Relaxed structures from a DFT study of an ordered monolayer of the thiol C18H38S (R-SH → RS* + ½ H2, R = octadecyl) on bare Au(111)

They can include metastable forms, forms that only their symmetry keeps from distorting, and reference structures, such as a clean host or a free molecule. Many lattices were held, and may come from another functional. Learned potentials proposed many of the starting structures, and made any amorphous part.

A slab (28 Au, 36 C, 74 H and 2 S atoms), relaxed in rev-vdW-DF2 with the first 14 atoms held:
140
Lattice="-2.8994 10.0437 0 -4.3491 -2.5109 0 0 0 48" pbc="T T F"
Au -4.349 -0.837 1
Au -1.45 -0.837 1
Au -2.899 1.674 1
Au -4.349 4.185 1
Au -1.45 4.185 1
Au -5.799 6.696 1
Au -2.899 6.696 1
Au -2.899 -1.674 3.367
Au -4.349 0.837 3.367
Au -1.45 0.837 3.367
Au -5.799 3.348 3.367
Au -2.899 3.348 3.367
Au -4.349 5.859 3.367
Au -2.899 8.37 3.367
Au -5.766 5.008 5.721
Au -4.356 7.569 5.702
Au -2.894 0.002 5.759
Au -0.03 0.019 5.788
Au -4.337 2.537 5.76
Au -1.372 2.558 5.811
Au -2.898 4.997 5.797
Au -2.931 6.77 8.038
Au -2.796 1.714 8.068
Au -5.769 6.651 8.071
Au -1.325 4.14 8.249
Au -4.272 9.24 8.211
Au -4.281 -0.863 8.35
Au -4.193 4.266 8.279
S -5.43 3.206 10.136
S -2.615 -0.762 10.328
H -4.089 7.34 10.689
H -3.546 1.834 10.884
H -6.279 6.226 10.903
H -1.204 2.897 11.062
C -4.879 7.833 11.28
C -4.465 2.217 11.357
C -5.909 6.819 11.762
C -5.347 1.094 11.888
H -4.393 8.316 12.148
H -4.181 2.924 12.155
H -1.978 4.026 12.189
H -6.783 7.342 12.191
H -4.388 5.401 12.363
H -2.182 6.665 12.63
H -1.483 1.03 12.694
H -3.746 -0.065 12.763
C -5.266 5.904 12.816
C -4.73 0.339 13.065
C -6.201 4.856 13.42
C -1.278 1.711 13.545
H -4.864 6.536 13.634
H -2.264 2.121 13.845
H -2.769 7.863 13.792
H -4.534 1.038 13.902
H -4.601 3.632 14.23
H -4.056 -2.017 14.404
H -1.826 -0.888 14.387
H -2.361 4.773 14.355
C -5.556 4.08 14.572
C -0.682 0.922 14.709
C -1.588 -0.196 15.22
C -2.098 5.493 15.154
H -5.276 4.788 15.376
H -4.805 -0.897 15.543
H -2.56 0.231 15.536
H -3.056 5.936 15.486
H -4.83 1.813 16.001
H -2.566 2.903 16.058
H -5.03 7.252 16.092
H -2.91 8.623 16.054
C -1.456 4.741 16.322
C -3.875 9.061 16.377
C -2.329 3.613 16.874
C -4.777 7.952 16.914
H -5.57 2.944 17.135
H -0.726 -0.285 17.2
H -3.302 4.03 17.2
H -5.742 8.388 17.241
H -0.711 2.44 17.708
H -3.185 6.742 17.739
H -2.799 1.018 17.762
H -5.297 5.362 17.809
C -1.686 2.853 18.034
C -4.148 7.177 18.07
C -2.559 1.724 18.581
C -5.038 6.067 18.624
H -3.53 2.139 18.914
H -1.449 3.561 18.853
H -3.893 7.882 18.885
H -6.001 6.5 18.96
H -0.942 0.537 19.4
H -3.432 4.867 19.437
H -3.038 -0.873 19.474
H -5.537 3.479 19.534
C -1.912 0.956 19.734
C -4.393 5.3 19.776
C -2.786 -0.168 20.29
C -5.275 4.189 20.343
H -3.752 0.253 20.63
H -1.664 1.662 20.552
H -4.132 6.007 20.586
H -6.237 4.62 20.685
H -3.659 2.997 21.148
H -4.066 8.686 21.097
H -6.159 7.277 21.198
H -1.413 4.117 21.273
C -2.131 -0.935 21.439
C -4.618 3.428 21.494
C -5.903 7.989 22.006
C -5.49 2.319 22.077
H -3.967 -1.631 22.347
H -1.874 -0.226 22.251
H -4.351 4.142 22.297
H -2.1 5.26 22.429
H -4.282 6.803 22.815
H -3.863 1.131 22.864
H -6.381 5.405 22.948
H -1.615 2.248 23.005
C -4.819 1.56 23.222
C -5.243 7.234 23.16
C -6.115 6.125 23.746
C -1.334 2.957 23.809
H -4.547 2.273 24.023
H -4.978 7.95 23.962
H -2.722 9.068 24.095
H -2.287 3.385 24.177
H -4.046 -0.738 24.573
H -4.494 4.941 24.551
H -1.801 0.35 24.723
H -2.258 6.047 24.723
C -0.652 2.19 24.942
C -5.448 5.376 24.902
C -1.516 1.068 25.51
C -1.981 6.788 25.491
H -4.732 0.387 25.748
H -5.178 6.099 25.694
H -2.45 1.463 25.942
H -2.918 7.207 25.894
H -0.991 0.508 26.301
H -5.823 3.74 26.308
